Relaxed structures: R-3m CuAlO2(01-12) on P-4m2 InGaSb2(100) [zincblende (110)]

5 cells of CuAlO2(01-12) on 3 of InGaSb2(100), with [20-2-1] along [001]; the film is strained by +4.8% and −2.4% in the plane and −0.2% along its normal. The learned potential PET-MAD placed the film on the substrate, for up to three pairs of terminations. DFT then relaxed up to 6 Å on each side of the interface, with the rest of the substrate held and the rest of the film rigid, and the same atoms of each slab alone.

The strained slab of R-3m CuAlO2(01-12) alone (40 Al, 40 Cu and 80 O atoms), relaxed in r2SCAN+rVV10:
160
Lattice="0 6.3882 0 -13.3339 0 0 0 0 30.72" pbc="T T F"
O -8.916 0.163 6.601
O -6.249 1.44 6.601
O -3.583 2.719 6.602
O -0.916 3.997 6.602
O -11.583 5.275 6.602
Cu -2.755 1.164 7.144
Cu -0.088 2.442 7.143
Cu -10.756 3.72 7.144
Cu -8.089 4.997 7.144
Cu -5.422 6.274 7.144
Al -10.648 0.346 7.191
Al -7.981 1.623 7.191
Al -5.315 2.9 7.19
Al -2.648 4.178 7.191
Al -13.315 5.456 7.191
O -12.567 0.858 7.583
O -9.9 2.136 7.584
O -7.233 3.412 7.584
O -4.566 4.689 7.584
O -1.9 5.967 7.583
O -10.547 0.095 8.997
O -7.881 1.374 8.997
O -5.214 2.651 8.996
O -2.547 3.929 8.997
O -13.214 5.206 8.997
Al -12.38 0.482 9.465
Cu -4.371 1.102 9.509
Al -9.713 1.76 9.465
Cu -1.704 2.38 9.509
Al -7.046 3.037 9.465
Cu -12.371 3.658 9.509
Al -4.38 4.315 9.465
Cu -9.704 4.935 9.509
Al -1.713 5.593 9.465
Cu -7.037 6.213 9.509
O -0.861 0.832 10.002
O -11.528 2.11 10.002
O -8.861 3.387 10.002
O -6.195 4.666 10.002
O -3.528 5.943 10.002
O -12.168 0.037 11.295
O -9.501 1.314 11.295
O -6.834 2.592 11.296
O -4.167 3.87 11.295
O -1.501 5.147 11.295
Al -0.656 0.401 11.83
Cu -5.989 1.04 11.83
Al -11.324 1.679 11.83
Cu -3.323 2.318 11.83
Al -8.657 2.956 11.83
Cu -0.656 3.595 11.83
Al -5.99 4.234 11.83
Cu -11.323 4.873 11.83
Al -3.323 5.512 11.83
Cu -8.656 6.151 11.83
O -2.491 0.765 12.359
O -13.158 2.043 12.359
O -10.491 3.321 12.359
O -7.824 4.598 12.359
O -5.157 5.876 12.359
O -11.133 1.268 13.653
O -8.467 2.546 13.653
O -5.8 3.823 13.653
O -3.133 5.101 13.653
O -0.466 6.378 13.653
Al -2.3 0.356 14.183
Cu -7.633 0.995 14.183
Al -12.967 1.633 14.183
Cu -4.966 2.272 14.183
Al -10.3 2.911 14.183
Cu -2.299 3.55 14.183
Al -7.633 4.189 14.183
Cu -12.966 4.828 14.183
Al -4.966 5.466 14.183
Cu -10.299 6.105 14.183
O -4.134 0.72 14.713
O -1.467 1.998 14.713
O -12.134 3.276 14.713
O -9.467 4.553 14.713
O -6.801 5.831 14.713
O -12.777 1.223 16.007
O -10.11 2.5 16.007
O -7.443 3.778 16.007
O -4.776 5.056 16.007
O -2.11 6.333 16.007
Al -3.943 0.311 16.536
Cu -9.276 0.95 16.536
Al -1.276 1.588 16.536
Cu -6.609 2.227 16.536
Al -11.943 2.866 16.536
Cu -3.942 3.505 16.536
Al -9.276 4.144 16.536
Cu -1.275 4.782 16.536
Al -6.609 5.421 16.536
Cu -11.943 6.06 16.536
O -5.777 0.675 17.066
O -3.11 1.953 17.066
O -0.443 3.23 17.066
O -11.11 4.508 17.066
O -8.444 5.786 17.066
O -1.086 1.177 18.36
O -11.753 2.455 18.36
O -9.086 3.733 18.36
O -6.419 5.01 18.36
O -3.753 6.288 18.36
Al -5.586 0.265 18.89
Cu -10.919 0.904 18.89
Al -2.919 1.543 18.89
Cu -8.252 2.182 18.89
Al -0.252 2.821 18.89
Cu -5.585 3.46 18.89
Al -10.919 4.098 18.89
Cu -2.918 4.737 18.89
Al -8.253 5.376 18.89
Cu -0.252 6.015 18.89
O -7.409 0.629 19.419
O -4.743 1.907 19.419
O -2.076 3.184 19.419
O -12.743 4.462 19.419
O -10.076 5.739 19.419
O -2.716 1.115 20.714
O -0.049 2.393 20.714
O -10.717 3.671 20.714
O -8.05 4.948 20.714
O -5.383 6.226 20.714
Cu -12.538 0.85 21.212
Cu -9.872 2.127 21.212
Cu -7.205 3.405 21.212
Cu -4.538 4.683 21.212
Cu -1.871 5.96 21.212
Al -7.2 0.19 21.254
Al -4.534 1.467 21.254
Al -1.867 2.745 21.254
Al -12.534 4.023 21.254
Al -9.867 5.3 21.254
O -9.033 0.576 21.718
O -6.366 1.853 21.718
O -3.699 3.131 21.718
O -1.032 4.409 21.718
O -11.699 5.686 21.718
O -4.353 1.098 23.138
O -1.686 2.375 23.138
O -12.353 3.653 23.138
O -9.686 4.931 23.138
O -7.019 6.208 23.138
Al -8.936 0.331 23.535
Al -6.269 1.608 23.535
Al -3.602 2.886 23.535
Al -0.935 4.164 23.535
Al -11.602 5.441 23.535
Cu -0.83 0.795 23.595
Cu -11.497 2.073 23.595
Cu -8.831 3.351 23.595
Cu -6.164 4.628 23.595
Cu -3.497 5.906 23.595
O -10.669 0.515 24.122
O -8.002 1.792 24.122
O -5.335 3.07 24.122
O -2.668 4.348 24.122
O -0.002 5.625 24.122

The interface (40 Al, 40 Cu, 15 Ga, 15 In, 80 O and 30 Sb atoms), relaxed in r2SCAN+rVV10:
220
Lattice="0 6.3882 0 -13.3339 0 0 0 0 53.76" pbc="T T F"
Sb -11.119 4.46 6.761
Sb -6.674 4.46 6.761
Sb -2.229 4.46 6.761
In -8.896 5.939 7.511
In -4.452 5.939 7.511
In -0.007 5.939 7.511
Ga -11.106 3.246 9.143
Ga -6.662 3.246 9.143
Ga -2.217 3.246 9.143
Sb -13.331 1.752 9.203
Sb -8.886 1.752 9.203
Sb -4.441 1.752 9.203
In -8.889 0 11.421
In -4.445 0 11.421
In 0 0 11.421
Sb -11.112 4.681 11.421
Sb -6.667 4.681 11.421
Sb -2.222 4.681 11.421
Sb -8.889 1.708 13.643
Sb -4.445 1.708 13.643
Sb 0 1.708 13.643
Ga -11.112 3.194 13.643
Ga -6.667 3.194 13.643
Ga -2.222 3.194 13.643
In -8.889 0 15.865
In -4.445 0 15.865
In 0 0 15.865
Sb -11.112 4.681 15.865
Sb -6.667 4.681 15.865
Sb -2.222 4.681 15.865
Sb -8.889 1.708 18.088
Sb -4.445 1.708 18.088
Sb 0 1.708 18.088
Ga -11.112 3.194 18.088
Ga -6.667 3.194 18.088
Ga -2.222 3.194 18.088
In -8.889 0 20.31
In -4.445 0 20.31
In 0 0 20.31
Sb -11.112 4.681 20.31
Sb -6.667 4.681 20.31
Sb -2.222 4.681 20.31
Sb -4.464 1.739 22.499
Ga -11.115 3.164 22.488
Ga -2.196 3.184 22.506
Sb -8.871 1.684 22.584
Sb -0.005 1.673 22.574
Ga -6.696 3.22 22.567
Sb -11.082 4.847 24.569
Sb -2.255 4.729 24.692
In -4.538 6.37 24.665
In -8.78 0.023 24.881
In -0.024 0.076 24.924
Sb -6.665 4.562 24.915
Ga -11.088 2.898 26.265
Ga -2.258 2.766 26.459
Ga -6.692 2.78 27.043
Sb -4.391 1.305 27.103
Sb -13.246 1.766 27.235
Sb -9.059 1.534 27.268
O -6.869 3.311 29.251
O -9.583 4.614 29.422
O -1.594 0.799 29.53
O -12.248 5.885 29.462
O -4.24 2.158 29.683
Cu -11.429 1.086 29.938
Cu -6.075 4.891 29.924
Cu -8.735 6.201 29.894
Cu -0.74 2.372 30.012
Al -8.702 3.102 29.967
Al -3.33 0.596 30.063
Al -5.992 1.848 30.092
Cu -3.393 3.679 30.127
Al -11.309 4.442 30.057
Al -0.639 5.725 30.085
O -5.24 0.09 30.466
O -7.854 1.391 30.461
O -10.578 2.66 30.459
O -13.226 3.95 30.489
O -2.535 5.234 30.495
O -8.522 3.429 31.788
O -3.211 0.868 31.886
O -5.892 2.164 31.88
O -11.188 4.714 31.861
O -0.522 5.994 31.889
Al -7.706 1.776 32.338
Al -10.359 3.054 32.327
Al -13.028 4.327 32.348
Cu -7.694 4.983 32.325
Al -5.037 0.487 32.351
Cu -13.016 1.157 32.385
Cu -2.358 2.422 32.389
Cu -5.035 3.703 32.398
Al -2.36 5.614 32.358
Cu -10.349 6.267 32.363
O -6.856 0.133 32.874
O -9.511 1.427 32.866
O -12.174 2.702 32.879
O -1.515 3.976 32.885
O -4.187 5.247 32.886
O -4.827 0.941 34.172
O -7.492 2.22 34.166
O -10.145 3.495 34.16
O -12.817 4.772 34.174
O -2.155 6.051 34.179
Al -6.643 0.576 34.705
Cu -1.309 1.214 34.705
Al -9.31 1.853 34.705
Cu -3.976 2.492 34.705
Al -11.977 3.131 34.705
Cu -6.642 3.77 34.705
Al -1.31 4.409 34.705
Cu -9.309 5.047 34.705
Al -3.976 5.686 34.705
Cu -11.976 6.325 34.705
O -8.477 0.211 35.235
O -11.144 1.489 35.235
O -0.477 2.767 35.235
O -3.144 4.044 35.235
O -5.81 5.322 35.235
O -6.453 0.987 36.529
O -9.12 2.264 36.529
O -11.787 3.542 36.529
O -1.119 4.819 36.529
O -3.786 6.097 36.529
Al -8.286 0.621 37.059
Cu -2.952 1.26 37.059
Al -10.953 1.898 37.059
Cu -5.619 2.537 37.059
Al -0.286 3.176 37.059
Cu -8.286 3.815 37.059
Al -2.953 4.454 37.059
Cu -10.952 5.092 37.059
Al -5.619 5.731 37.059
Cu -0.285 6.37 37.059
O -10.12 0.257 37.588
O -12.787 1.534 37.588
O -2.12 2.812 37.588
O -4.787 4.089 37.588
O -7.454 5.367 37.588
O -8.096 1.032 38.882
O -10.763 2.309 38.882
O -0.096 3.587 38.882
O -2.763 4.865 38.882
O -5.429 6.142 38.882
Cu -1.928 0.027 39.412
Al -9.929 0.666 39.412
Cu -4.595 1.305 39.412
Al -12.596 1.944 39.412
Cu -7.262 2.583 39.412
Al -1.929 3.221 39.412
Cu -9.929 3.86 39.412
Al -4.596 4.499 39.412
Cu -12.596 5.138 39.412
Al -7.262 5.777 39.412
O -11.764 0.302 39.941
O -1.096 1.579 39.941
O -3.763 2.857 39.941
O -6.43 4.135 39.941
O -9.097 5.412 39.941
O -9.739 1.077 41.236
O -12.406 2.355 41.236
O -1.739 3.632 41.236
O -4.406 4.91 41.236
O -7.072 6.188 41.236
Cu -3.571 0.072 41.765
Al -11.572 0.711 41.765
Cu -6.238 1.35 41.765
Al -0.905 1.989 41.765
Cu -8.905 2.628 41.765
Al -3.572 3.267 41.765
Cu -11.572 3.905 41.765
Al -6.239 4.544 41.765
Cu -0.905 5.183 41.765
Al -8.906 5.822 41.765
O -0.062 0.348 42.295
O -2.729 1.625 42.295
O -5.396 2.903 42.295
O -8.062 4.181 42.295
O -10.729 5.458 42.295
O -11.37 1.139 43.59
O -0.702 2.417 43.59
O -3.369 3.694 43.59
O -6.036 4.972 43.59
O -8.703 6.25 43.59
Cu -5.191 0.127 44.088
Al -13.187 0.787 44.13
Cu -7.858 1.405 44.088
Al -2.52 2.065 44.13
Cu -10.525 2.682 44.088
Al -5.187 3.342 44.13
Cu -13.191 3.96 44.088
Al -7.853 4.62 44.13
Cu -2.524 5.238 44.088
Al -10.52 5.898 44.13
O -1.685 0.401 44.594
O -4.352 1.679 44.594
O -7.019 2.956 44.594
O -9.685 4.234 44.594
O -12.352 5.512 44.594
O -13.006 1.157 46.014
O -2.339 2.434 46.014
O -5.006 3.712 46.014
O -7.672 4.99 46.014
O -10.339 6.267 46.014
Al -1.588 0.646 46.41
Al -4.255 1.924 46.41
Al -6.922 3.201 46.41
Al -9.589 4.479 46.41
Al -12.255 5.756 46.41
Cu -6.817 0.181 46.471
Cu -9.484 1.459 46.471
Cu -12.15 2.736 46.471
Cu -1.483 4.014 46.471
Cu -4.15 5.292 46.471
O -3.321 0.462 46.997
O -5.988 1.74 46.997
O -8.655 3.017 46.997
O -11.322 4.295 46.997
O -0.655 5.573 46.997
